Relaxed structures from a DFT study of Sb on Ta's site at the coherent twin boundary on (112) in Ta (Im-3m)

They can include metastable forms and reference structures, such as a clean host or a free molecule. Learned potentials proposed many of the starting structures, and made any amorphous part.

A guest at one site (SbTa155), relaxed in r2SCAN with the slip held:
156
Lattice="0 -9.348 0 8.5867 4.674 0 0 0 35.1495" pbc="T T T"
Ta 0.503 -7.011 0.647
Ta 0.505 -2.337 0.639
Ta 3.364 -2.337 0.646
Ta 6.226 2.337 0.65
Ta 3.364 -7.011 0.654
Ta 6.221 -2.337 0.653
Ta 2.413 -4.677 1.994
Ta 5.277 -4.68 2.007
Ta 8.141 -4.678 1.989
Ta 2.413 0.003 1.994
Ta 5.277 0.006 2.007
Ta 8.141 0.004 1.989
Ta 1.45 -7.011 3.347
Ta 1.453 -2.337 3.335
Ta 7.17 -2.337 3.318
Ta 4.32 2.337 3.348
Ta 7.176 2.337 3.344
Ta 4.315 -2.337 3.351
Ta 0.485 -4.662 4.682
Ta 3.351 -4.684 4.709
Ta 6.213 -4.682 4.705
Ta 0.485 -0.012 4.682
Ta 3.351 0.01 4.709
Ta 6.213 0.008 4.705
Ta 2.404 -2.337 6.011
Ta 8.079 -2.337 5.97
Ta 8.102 2.337 6.047
Ta 2.387 -7.011 6.054
Ta 5.253 -2.337 6.054
Ta 5.223 2.337 6.069
Ta 1.444 -4.621 7.325
Ta 1.444 -0.053 7.325
Ta 4.281 -4.671 7.389
Ta 7.137 -4.69 7.358
Ta 4.281 -0.003 7.389
Ta 7.137 0.016 7.358
Sb 0.538 -7.011 8.693
Ta 3.466 -7.011 8.817
Ta 0.566 -2.337 8.759
Ta 3.39 -2.337 8.761
Ta 6.238 -2.337 8.769
Ta 6.326 2.337 8.781
Ta 2.052 -4.687 10.119
Ta 4.887 -4.671 10.133
Ta 7.727 -4.665 10.121
Ta 2.052 0.013 10.119
Ta 4.887 -0.003 10.133
Ta 7.727 -0.009 10.121
Ta 0.04 -7.011 11.539
Ta 0.012 -2.337 11.519
Ta 2.878 -2.337 11.534
Ta 5.75 -2.337 11.526
Ta 5.759 2.337 11.53
Ta 2.937 -7.011 11.587
Ta 0.976 -4.686 12.831
Ta 3.838 -4.659 12.843
Ta 6.712 -4.669 12.831
Ta 0.976 0.012 12.831
Ta 3.838 -0.015 12.843
Ta 6.712 -0.005 12.831
Ta 1.932 -7.011 14.205
Ta 1.927 -2.337 14.187
Ta 4.794 -2.337 14.193
Ta 7.66 -2.337 14.214
Ta 4.805 2.337 14.194
Ta 7.661 2.337 14.186
Ta 0.029 -4.673 15.536
Ta 2.889 -4.67 15.543
Ta 5.754 -4.672 15.534
Ta 0.029 -0.001 15.536
Ta 2.889 -0.004 15.543
Ta 5.754 -0.002 15.534
Ta 0.98 -7.011 16.885
Ta 3.841 -7.011 16.886
Ta 0.969 -2.337 16.887
Ta 3.832 -2.337 16.891
Ta 6.698 -2.337 16.888
Ta 6.696 2.337 16.88
Ta 1.921 -4.671 18.239
Ta 4.783 -4.673 18.238
Ta 7.644 -4.676 18.238
Ta 1.921 -0.003 18.239
Ta 4.783 -0.001 18.238
Ta 7.644 0.002 18.238
Ta 0.007 -7.011 19.585
Ta 2.868 -7.011 19.584
Ta 0.002 -2.337 19.587
Ta 2.867 -2.337 19.587
Ta 5.732 -2.337 19.583
Ta 5.728 2.337 19.586
Ta 0.956 -4.673 20.934
Ta 3.819 -4.674 20.934
Ta 6.681 -4.674 20.931
Ta 0.956 -0.001 20.934
Ta 3.819 0 20.934
Ta 6.681 0 20.931
Ta 1.915 -7.011 22.281
Ta 1.916 -2.337 22.283
Ta 4.78 -2.337 22.282
Ta 7.641 -2.337 22.281
Ta 4.776 2.337 22.284
Ta 7.638 2.337 22.283
Ta 0.019 -4.674 23.635
Ta 2.881 -4.675 23.635
Ta 5.743 -4.674 23.635
Ta 0.019 0 23.635
Ta 2.881 0.001 23.635
Ta 5.743 0 23.635
Ta 0.972 -7.011 24.94
Ta 3.833 -7.011 24.941
Ta 0.972 -2.337 24.94
Ta 3.835 -2.337 24.94
Ta 6.695 -2.337 24.941
Ta 6.696 2.337 24.941
Ta 1.831 -4.674 26.343
Ta 4.693 -4.674 26.344
Ta 7.556 -4.674 26.343
Ta 1.831 0 26.343
Ta 4.693 0 26.344
Ta 7.556 0 26.343
Ta 0.408 -7.011 27.69
Ta 3.271 -7.011 27.69
Ta 0.411 -2.337 27.689
Ta 3.273 -2.337 27.692
Ta 6.135 -2.337 27.692
Ta 6.134 2.337 27.692
Ta 2.419 -4.673 29.089
Ta 5.281 -4.674 29.092
Ta 8.143 -4.674 29.089
Ta 2.419 -0.001 29.089
Ta 5.281 0 29.092
Ta 8.143 0 29.089
Ta 1.471 -7.011 30.395
Ta 1.471 -2.337 30.396
Ta 4.334 -2.337 30.4
Ta 7.196 -2.337 30.399
Ta 4.334 2.337 30.396
Ta 7.195 2.337 30.395
Ta 0.506 -4.675 31.748
Ta 0.506 0.001 31.748
Ta 3.369 -4.675 31.752
Ta 6.231 -4.674 31.752
Ta 3.369 0.001 31.752
Ta 6.231 0 31.752
Ta 2.41 -7.011 33.099
Ta 2.41 -2.337 33.097
Ta 5.272 -2.337 33.103
Ta 8.135 -2.337 33.098
Ta 5.272 2.337 33.098
Ta 8.133 2.337 33.094
Ta 1.456 -4.675 34.443
Ta 7.179 -4.675 34.445
Ta 1.456 0.001 34.443
Ta 7.179 0.001 34.445
Ta 4.317 -4.676 34.451
Ta 4.317 0.002 34.451

A guest at one site (SbTa155), relaxed in r2SCAN with the slip held:
156
Lattice="0 -9.348 0 8.5867 4.674 0 0 0 35.1495" pbc="T T T"
Ta 0.487 -7.005 0.635
Ta 3.347 -7.011 0.641
Ta 0.487 -2.343 0.635
Ta 3.347 -2.337 0.641
Ta 6.21 -2.33 0.657
Ta 6.21 2.33 0.657
Ta 2.402 -4.674 1.976
Ta 5.261 -4.674 1.993
Ta 8.114 -4.674 1.955
Ta 2.407 0 2.001
Ta 5.278 0 1.995
Ta 8.125 0 2.003
Ta 1.453 -6.995 3.326
Ta 1.453 -2.353 3.326
Ta 4.318 -2.329 3.353
Ta 7.183 -2.337 3.362
Ta 4.318 2.329 3.353
Ta 7.183 2.337 3.362
Ta 0.472 0 4.564
Ta 0.504 -4.674 4.705
Ta 3.398 -4.674 4.66
Ta 6.246 -4.674 4.706
Ta 3.36 0 4.7
Ta 6.204 0 4.707
Ta 2.447 -6.934 5.998
Ta 2.447 -2.414 5.998
Ta 8.144 -2.34 6.049
Ta 8.144 2.34 6.049
Ta 5.284 -2.351 6.067
Ta 5.284 2.351 6.067
Sb 1.486 0 7.255
Ta 1.459 -4.674 7.367
Ta 4.303 -4.674 7.371
Ta 7.172 -4.674 7.403
Ta 4.398 0 7.361
Ta 7.219 0 7.368
Ta 0.597 -6.991 8.79
Ta 3.475 -6.991 8.774
Ta 0.597 -2.357 8.79
Ta 3.475 -2.357 8.774
Ta 6.33 -2.344 8.785
Ta 6.33 2.344 8.785
Ta 1.997 -4.674 10.119
Ta 1.952 0 10.143
Ta 4.866 0 10.1
Ta 7.737 0 10.125
Ta 4.837 -4.674 10.155
Ta 7.626 -4.674 10.226
Ta 2.836 -7.033 11.514
Ta 2.836 -2.315 11.514
Ta 5.701 -2.341 11.532
Ta 8.575 -2.337 11.519
Ta 5.701 2.341 11.532
Ta 8.575 2.337 11.519
Ta 0.938 -4.674 12.839
Ta 3.79 -4.674 12.846
Ta 0.952 0 12.836
Ta 3.822 0 12.813
Ta 6.674 0 12.84
Ta 6.649 -4.674 12.874
Ta 1.924 -7.011 14.185
Ta 1.924 -2.337 14.185
Ta 4.781 -2.332 14.195
Ta 7.647 -2.33 14.193
Ta 4.781 2.332 14.195
Ta 7.647 2.33 14.193
Ta 0.019 -4.674 15.545
Ta 2.883 -4.674 15.541
Ta 5.746 -4.674 15.542
Ta 0.027 0 15.536
Ta 2.892 0 15.531
Ta 5.746 0 15.543
Ta 0.984 -7.011 16.888
Ta 3.844 -7.012 16.89
Ta 0.984 -2.337 16.888
Ta 3.844 -2.336 16.89
Ta 6.709 -2.338 16.893
Ta 6.709 2.338 16.893
Ta 1.936 -4.674 18.235
Ta 4.802 -4.674 18.237
Ta 7.664 -4.674 18.241
Ta 1.937 0 18.234
Ta 4.798 0 18.24
Ta 7.659 0 18.243
Ta 0.029 -7.011 19.587
Ta 2.89 -7.011 19.584
Ta 0.029 -2.337 19.587
Ta 2.89 -2.337 19.584
Ta 5.753 -2.336 19.587
Ta 5.753 2.336 19.587
Ta 0.984 -4.674 20.934
Ta 3.846 -4.674 20.934
Ta 6.708 -4.674 20.934
Ta 0.983 0 20.934
Ta 3.846 0 20.935
Ta 6.708 0 20.937
Ta 1.943 -7.011 22.281
Ta 1.943 -2.337 22.281
Ta 4.805 -2.337 22.283
Ta 7.667 -2.337 22.284
Ta 4.805 2.337 22.283
Ta 7.667 2.337 22.284
Ta 0.044 -4.674 23.636
Ta 2.907 -4.674 23.634
Ta 5.769 -4.674 23.636
Ta 0.045 0 23.636
Ta 2.907 0 23.634
Ta 5.769 0 23.638
Ta 0.994 -7.01 24.942
Ta 3.856 -7.011 24.942
Ta 0.994 -2.338 24.942
Ta 3.856 -2.337 24.942
Ta 6.717 -2.338 24.945
Ta 6.717 2.338 24.945
Ta 1.843 -4.674 26.343
Ta 4.706 -4.674 26.343
Ta 7.569 -4.674 26.343
Ta 1.842 0 26.339
Ta 4.704 0 26.343
Ta 7.566 0 26.343
Ta 0.396 -7.011 27.688
Ta 3.258 -7.012 27.687
Ta 0.396 -2.337 27.688
Ta 3.258 -2.336 27.687
Ta 6.12 -2.337 27.69
Ta 6.12 2.337 27.69
Ta 2.398 -4.674 29.091
Ta 5.26 -4.674 29.095
Ta 8.121 -4.674 29.096
Ta 2.399 0 29.087
Ta 5.26 0 29.092
Ta 8.123 0 29.091
Ta 1.444 -7.012 30.394
Ta 1.444 -2.336 30.394
Ta 4.308 -2.335 30.399
Ta 7.169 -2.337 30.4
Ta 4.308 2.335 30.399
Ta 7.169 2.337 30.4
Ta 0.477 -4.674 31.747
Ta 3.342 -4.674 31.746
Ta 0.481 0 31.748
Ta 3.342 0 31.749
Ta 6.202 0 31.749
Ta 6.204 -4.674 31.754
Ta 2.383 -7.011 33.091
Ta 2.383 -2.337 33.091
Ta 5.244 -2.335 33.1
Ta 8.108 -2.337 33.096
Ta 5.244 2.335 33.1
Ta 8.108 2.337 33.096
Ta 1.432 -4.674 34.437
Ta 4.292 -4.674 34.442
Ta 1.436 0 34.446
Ta 7.153 0 34.45
Ta 7.151 -4.674 34.458
Ta 4.295 0 34.457

A guest at one site (SbTa155), relaxed in r2SCAN with the slip held:
156
Lattice="0 -9.348 0 8.5867 4.674 0 0 0 35.1495" pbc="T T T"
Ta 0.49 -7.011 0.618
Ta 3.355 -2.337 0.641
Ta 6.224 2.337 0.633
Ta 3.359 -7.011 0.651
Ta 0.494 -2.337 0.651
Ta 6.216 -2.337 0.653
Ta 2.401 -4.667 1.993
Ta 5.266 -4.681 2.004
Ta 8.135 -4.67 1.999
Ta 2.401 -0.007 1.993
Ta 5.266 0.007 2.004
Ta 8.135 -0.004 1.999
Ta 1.434 -7.011 3.278
Ta 4.331 -2.337 3.313
Ta 4.316 2.337 3.343
Ta 7.152 2.337 3.333
Ta 1.44 -2.337 3.353
Ta 7.184 -2.337 3.354
Ta 0.489 -4.673 4.686
Ta 6.233 -4.668 4.7
Ta 3.389 -4.62 4.667
Ta 3.389 -0.054 4.667
Ta 0.489 -0.001 4.686
Ta 6.233 -0.006 4.7
Ta 2.386 -2.337 6.049
Ta 8.15 2.337 6.047
Sb 2.415 -7.011 6.064
Ta 5.218 -2.337 6.055
Ta 8.063 -2.337 6.064
Ta 5.328 2.337 6.052
Ta 4.284 -4.689 7.378
Ta 7.151 -4.673 7.367
Ta 1.409 -4.617 7.383
Ta 1.409 -0.057 7.383
Ta 4.284 0.015 7.378
Ta 7.151 -0.001 7.367
Ta 0.572 -7.011 8.772
Ta 3.486 -7.011 8.845
Ta 0.573 -2.337 8.811
Ta 3.457 -2.337 8.767
Ta 6.333 -2.337 8.783
Ta 6.312 2.337 8.774
Ta 2.023 -4.674 10.125
Ta 4.89 -4.672 10.119
Ta 7.752 -4.676 10.125
Ta 2.023 0 10.125
Ta 4.89 -0.002 10.119
Ta 7.752 0.002 10.125
Ta 0.012 -7.011 11.519
Ta 2.88 -7.011 11.546
Ta 0.012 -2.337 11.546
Ta 2.872 -2.337 11.524
Ta 5.737 -2.337 11.528
Ta 5.733 2.337 11.527
Ta 0.966 -4.674 12.836
Ta 3.831 -4.672 12.834
Ta 6.69 -4.672 12.837
Ta 0.966 0 12.836
Ta 3.831 -0.002 12.834
Ta 6.69 -0.002 12.837
Ta 1.933 -7.011 14.187
Ta 1.932 -2.337 14.19
Ta 4.793 -2.337 14.188
Ta 7.657 -2.337 14.187
Ta 4.793 2.337 14.188
Ta 7.653 2.337 14.189
Ta 0.023 -4.675 15.538
Ta 2.885 -4.673 15.54
Ta 5.748 -4.673 15.539
Ta 0.023 0.001 15.538
Ta 2.885 -0.001 15.54
Ta 5.748 -0.001 15.539
Ta 0.977 -7.011 16.885
Ta 3.837 -7.011 16.888
Ta 0.977 -2.337 16.888
Ta 3.838 -2.337 16.885
Ta 6.702 -2.337 16.887
Ta 6.7 2.337 16.886
Ta 1.925 -4.674 18.234
Ta 4.787 -4.674 18.234
Ta 7.65 -4.674 18.234
Ta 1.925 0 18.234
Ta 4.787 0 18.234
Ta 7.65 0 18.234
Ta 0.01 -7.011 19.582
Ta 2.872 -7.011 19.584
Ta 0.011 -2.337 19.583
Ta 2.872 -2.337 19.585
Ta 5.735 -2.337 19.584
Ta 5.735 2.337 19.584
Ta 0.965 -4.674 20.932
Ta 3.827 -4.674 20.933
Ta 6.689 -4.674 20.932
Ta 0.965 0 20.932
Ta 3.827 0 20.933
Ta 6.689 0 20.932
Ta 1.923 -7.011 22.28
Ta 1.923 -2.337 22.28
Ta 4.786 -2.337 22.28
Ta 7.648 -2.337 22.28
Ta 4.785 2.337 22.281
Ta 7.647 2.337 22.279
Ta 0.026 -4.674 23.633
Ta 2.888 -4.674 23.633
Ta 5.751 -4.674 23.634
Ta 0.026 0 23.633
Ta 2.888 0 23.633
Ta 5.751 0 23.634
Ta 0.976 -7.011 24.939
Ta 3.839 -7.011 24.94
Ta 0.978 -2.337 24.938
Ta 3.84 -2.337 24.94
Ta 6.701 -2.337 24.94
Ta 6.703 2.337 24.94
Ta 1.833 -4.674 26.34
Ta 4.696 -4.674 26.342
Ta 7.559 -4.674 26.341
Ta 1.833 0 26.34
Ta 4.696 0 26.342
Ta 7.559 0 26.341
Ta 0.404 -7.011 27.69
Ta 3.267 -7.011 27.688
Ta 0.405 -2.337 27.686
Ta 3.267 -2.337 27.689
Ta 6.13 -2.337 27.689
Ta 6.13 2.337 27.688
Ta 2.412 -4.674 29.088
Ta 5.274 -4.674 29.091
Ta 8.136 -4.674 29.09
Ta 2.412 0 29.088
Ta 5.274 0 29.091
Ta 8.136 0 29.09
Ta 1.464 -7.011 30.394
Ta 1.461 -2.337 30.393
Ta 4.325 -2.337 30.395
Ta 7.188 -2.337 30.398
Ta 4.326 2.337 30.397
Ta 7.186 2.337 30.394
Ta 0.498 -4.674 31.745
Ta 3.361 -4.674 31.745
Ta 6.222 -4.674 31.747
Ta 0.498 0 31.745
Ta 3.361 0 31.745
Ta 6.222 0 31.747
Ta 2.404 -7.011 33.102
Ta 2.403 -2.337 33.095
Ta 5.261 -2.337 33.093
Ta 8.121 -2.337 33.103
Ta 5.264 2.337 33.101
Ta 8.125 2.337 33.099
Ta 1.446 -4.67 34.445
Ta 4.307 -4.675 34.445
Ta 1.446 -0.004 34.445
Ta 4.307 0.001 34.445
Ta 7.171 -4.677 34.453
Ta 7.171 0.003 34.453

A guest at one site (SbTa155), relaxed in r2SCAN with the slip held:
156
Lattice="0 -9.348 0 8.5867 4.674 0 0 0 35.1495" pbc="T T T"
Ta 0.491 -7.011 0.647
Ta 3.387 -6.954 0.619
Ta 3.387 -2.394 0.619
Ta 0.491 -2.337 0.647
Ta 6.23 -2.344 0.657
Ta 6.23 2.344 0.657
Ta 2.407 -4.674 2.005
Ta 5.235 -4.674 2.009
Ta 8.056 -4.674 2.006
Sb 2.409 0 2.001
Ta 5.345 0 1.999
Ta 8.169 0 2.002
Ta 1.421 -6.955 3.388
Ta 1.421 -2.393 3.388
Ta 4.316 -2.335 3.362
Ta 7.167 -2.333 3.353
Ta 4.316 2.335 3.362
Ta 7.167 2.333 3.353
Ta 0.476 -4.674 4.741
Ta 3.366 -4.674 4.702
Ta 6.24 -4.674 4.72
Ta 0.492 0 4.709
Ta 6.214 0 4.706
Ta 3.377 0 4.78
Ta 2.398 -7.005 6.064
Ta 2.398 -2.343 6.064
Ta 5.253 -2.338 6.056
Ta 8.119 -2.343 6.058
Ta 5.253 2.338 6.056
Ta 8.119 2.343 6.058
Ta 1.441 -4.674 7.381
Ta 4.304 -4.674 7.365
Ta 7.156 -4.674 7.38
Ta 1.445 0 7.362
Ta 4.308 0 7.397
Ta 7.168 0 7.368
Ta 0.583 -7.011 8.775
Ta 3.443 -7.01 8.775
Ta 0.583 -2.337 8.775
Ta 3.443 -2.338 8.775
Ta 6.307 -2.341 8.768
Ta 6.307 2.341 8.768
Ta 2.016 -4.674 10.126
Ta 4.88 -4.674 10.118
Ta 7.741 -4.674 10.12
Ta 2.015 0 10.115
Ta 4.883 0 10.126
Ta 7.743 0 10.119
Ta 0.01 -7.01 11.524
Ta 2.873 -7.013 11.526
Ta 0.01 -2.337 11.524
Ta 2.873 -2.335 11.526
Ta 5.735 -2.341 11.525
Ta 5.735 2.341 11.525
Ta 0.962 -4.674 12.831
Ta 3.824 -4.674 12.831
Ta 6.686 -4.674 12.832
Ta 0.963 0 12.828
Ta 3.825 0 12.832
Ta 6.686 0 12.828
Ta 1.927 -7.011 14.184
Ta 1.927 -2.337 14.184
Ta 4.789 -2.337 14.184
Ta 7.651 -2.337 14.183
Ta 4.789 2.337 14.184
Ta 7.651 2.337 14.183
Ta 0.023 -4.674 15.533
Ta 2.885 -4.674 15.534
Ta 5.748 -4.674 15.533
Ta 0.023 0 15.532
Ta 2.885 0 15.533
Ta 5.748 0 15.533
Ta 0.978 -7.012 16.881
Ta 3.84 -7.011 16.881
Ta 0.978 -2.336 16.881
Ta 3.84 -2.337 16.881
Ta 6.702 -2.337 16.881
Ta 6.702 2.337 16.881
Ta 1.926 -4.674 18.231
Ta 4.788 -4.674 18.23
Ta 7.651 -4.674 18.231
Ta 1.926 0 18.231
Ta 4.789 0 18.231
Ta 7.651 0 18.23
Ta 0.013 -7.011 19.58
Ta 2.875 -7.012 19.58
Ta 0.013 -2.337 19.58
Ta 2.875 -2.336 19.58
Ta 5.738 -2.337 19.58
Ta 5.738 2.337 19.58
Ta 0.968 -4.674 20.928
Ta 3.83 -4.674 20.928
Ta 6.692 -4.674 20.928
Ta 0.968 0 20.929
Ta 3.83 0 20.929
Ta 6.692 0 20.927
Ta 1.926 -7.011 22.277
Ta 1.926 -2.337 22.277
Ta 4.789 -2.337 22.277
Ta 7.651 -2.337 22.277
Ta 4.789 2.337 22.277
Ta 7.651 2.337 22.277
Ta 0.03 -4.674 23.63
Ta 2.892 -4.674 23.631
Ta 5.754 -4.674 23.63
Ta 0.028 0 23.632
Ta 2.891 0 23.63
Ta 5.754 0 23.63
Ta 0.979 -7.012 24.937
Ta 3.842 -7.012 24.936
Ta 0.979 -2.336 24.937
Ta 3.842 -2.336 24.936
Ta 6.704 -2.338 24.936
Ta 6.704 2.338 24.936
Ta 1.833 -4.674 26.338
Ta 4.696 -4.674 26.338
Ta 7.561 -4.674 26.342
Ta 1.837 0 26.338
Ta 4.698 0 26.339
Ta 7.559 0 26.337
Ta 0.407 -7.011 27.685
Ta 3.268 -7.012 27.684
Ta 0.407 -2.337 27.685
Ta 3.268 -2.336 27.684
Ta 6.13 -2.336 27.685
Ta 6.13 2.336 27.685
Ta 2.414 -4.674 29.086
Ta 5.275 -4.674 29.083
Ta 8.134 -4.674 29.094
Ta 2.415 0 29.092
Ta 5.277 0 29.092
Ta 8.139 0 29.09
Ta 1.463 -7.008 30.394
Ta 1.463 -2.34 30.394
Ta 4.324 -2.335 30.394
Ta 7.189 -2.335 30.4
Ta 4.324 2.335 30.394
Ta 7.189 2.335 30.4
Ta 3.357 -4.674 31.744
Ta 0.49 0 31.723
Ta 6.228 0 31.737
Ta 0.495 -4.674 31.753
Ta 6.217 -4.674 31.75
Ta 3.36 0 31.755
Ta 2.396 -7.003 33.097
Ta 2.396 -2.345 33.097
Ta 5.261 -2.331 33.106
Ta 8.128 -2.338 33.105
Ta 5.261 2.331 33.106
Ta 8.128 2.338 33.105
Ta 4.326 -4.674 34.418
Ta 1.425 0 34.379
Ta 4.311 0 34.449
Ta 7.143 0 34.439
Ta 1.436 -4.674 34.458
Ta 7.174 -4.674 34.45

A guest at one site (SbTa155), relaxed in r2SCAN with the slip held:
156
Lattice="0 -9.348 0 8.5867 4.674 0 0 0 35.1495" pbc="T T T"
Sb 0.495 -7.011 0.655
Ta 3.43 -7.011 0.653
Ta 0.495 -2.337 0.655
Ta 3.324 -2.337 0.658
Ta 6.148 -2.337 0.656
Ta 6.254 2.337 0.651
Ta 2.411 -4.672 2.008
Ta 5.259 -4.68 2.002
Ta 8.102 -4.731 2.041
Ta 2.411 -0.002 2.008
Ta 5.259 0.006 2.002
Ta 8.102 0.057 2.041
Ta 1.474 -7.011 3.425
Ta 1.465 -2.337 3.352
Ta 4.341 -2.337 3.371
Ta 7.179 -2.337 3.355
Ta 4.314 2.337 3.36
Ta 7.162 2.337 3.392
Ta 0.503 -4.668 4.713
Ta 3.359 -4.673 4.702
Ta 6.224 -4.668 4.702
Ta 0.503 -0.006 4.713
Ta 3.359 -0.001 4.702
Ta 6.224 -0.006 4.702
Ta 2.403 -7.011 6.088
Ta 2.395 -2.337 6.058
Ta 5.248 -2.337 6.072
Ta 8.117 -2.337 6.057
Ta 5.261 2.337 6.061
Ta 8.122 2.337 6.07
Ta 1.445 -4.671 7.374
Ta 4.307 -4.67 7.365
Ta 7.17 -4.672 7.371
Ta 1.445 -0.003 7.374
Ta 4.307 -0.004 7.365
Ta 7.17 -0.002 7.371
Ta 0.584 -7.011 8.768
Ta 3.452 -7.011 8.768
Ta 0.586 -2.337 8.775
Ta 3.448 -2.337 8.769
Ta 6.309 -2.337 8.766
Ta 6.313 2.337 8.778
Ta 2.017 -4.673 10.125
Ta 4.88 -4.673 10.119
Ta 7.741 -4.673 10.121
Ta 2.017 -0.001 10.125
Ta 4.88 -0.001 10.119
Ta 7.741 -0.001 10.121
Ta 0.012 -7.011 11.521
Ta 2.873 -7.011 11.523
Ta 0.009 -2.337 11.523
Ta 2.872 -2.337 11.523
Ta 5.735 -2.337 11.522
Ta 5.734 2.337 11.521
Ta 0.96 -4.675 12.829
Ta 3.822 -4.673 12.828
Ta 6.685 -4.674 12.829
Ta 0.96 0.001 12.829
Ta 3.822 -0.001 12.828
Ta 6.685 0 12.829
Ta 1.926 -7.011 14.183
Ta 1.926 -2.337 14.182
Ta 4.788 -2.337 14.183
Ta 7.65 -2.337 14.182
Ta 4.788 2.337 14.182
Ta 7.651 2.337 14.182
Ta 0.022 -4.674 15.531
Ta 2.884 -4.674 15.532
Ta 5.746 -4.674 15.531
Ta 0.022 0 15.531
Ta 2.884 0 15.532
Ta 5.746 0 15.531
Ta 0.977 -7.011 16.88
Ta 3.839 -7.011 16.88
Ta 0.977 -2.337 16.88
Ta 3.84 -2.337 16.88
Ta 6.702 -2.337 16.88
Ta 6.701 2.337 16.879
Ta 1.926 -4.674 18.23
Ta 4.789 -4.674 18.229
Ta 7.651 -4.674 18.229
Ta 1.926 0 18.23
Ta 4.789 0 18.229
Ta 7.651 0 18.229
Ta 0.013 -7.011 19.579
Ta 2.876 -7.011 19.579
Ta 0.014 -2.337 19.579
Ta 2.876 -2.337 19.58
Ta 5.738 -2.337 19.579
Ta 5.738 2.337 19.578
Ta 0.969 -4.674 20.928
Ta 3.831 -4.674 20.928
Ta 6.693 -4.674 20.927
Ta 0.969 0 20.928
Ta 3.831 0 20.928
Ta 6.693 0 20.927
Ta 1.927 -7.011 22.277
Ta 1.927 -2.337 22.276
Ta 4.789 -2.337 22.277
Ta 7.651 -2.337 22.276
Ta 4.79 2.337 22.276
Ta 7.651 2.337 22.276
Ta 0.03 -4.675 23.629
Ta 2.893 -4.674 23.63
Ta 5.755 -4.675 23.631
Ta 0.03 0.001 23.629
Ta 2.893 0 23.63
Ta 5.755 0.001 23.631
Ta 0.979 -7.011 24.938
Ta 3.843 -7.011 24.936
Ta 0.982 -2.337 24.936
Ta 3.844 -2.337 24.938
Ta 6.705 -2.337 24.936
Ta 6.706 2.337 24.936
Ta 1.836 -4.675 26.338
Ta 4.698 -4.675 26.339
Ta 7.561 -4.675 26.334
Ta 1.836 0.001 26.338
Ta 4.698 0.001 26.339
Ta 7.561 0.001 26.334
Ta 0.407 -7.011 27.691
Ta 3.268 -7.011 27.692
Ta 0.405 -2.337 27.684
Ta 3.264 -2.337 27.681
Ta 6.126 -2.337 27.69
Ta 6.13 2.337 27.69
Ta 2.407 -4.676 29.088
Ta 5.271 -4.678 29.094
Ta 8.133 -4.677 29.085
Ta 2.407 0.002 29.088
Ta 5.271 0.004 29.094
Ta 8.133 0.003 29.085
Ta 1.46 -7.011 30.402
Ta 1.456 -2.337 30.388
Ta 4.316 -2.337 30.397
Ta 7.175 -2.337 30.371
Ta 4.329 2.337 30.387
Ta 7.182 2.337 30.4
Ta 0.488 -4.668 31.746
Ta 0.488 -0.006 31.746
Ta 3.354 -4.68 31.757
Ta 6.219 -4.675 31.756
Ta 3.354 0.006 31.757
Ta 6.219 0.001 31.756
Ta 8.104 -2.337 33.034
Ta 2.399 -7.011 33.104
Ta 2.416 -2.337 33.067
Ta 5.263 -2.337 33.099
Ta 5.237 2.337 33.088
Ta 8.113 2.337 33.107
Ta 1.475 -4.617 34.418
Ta 1.475 -0.057 34.418
Ta 4.319 -4.668 34.457
Ta 7.167 -4.676 34.45
Ta 4.319 -0.006 34.457
Ta 7.167 0.002 34.45
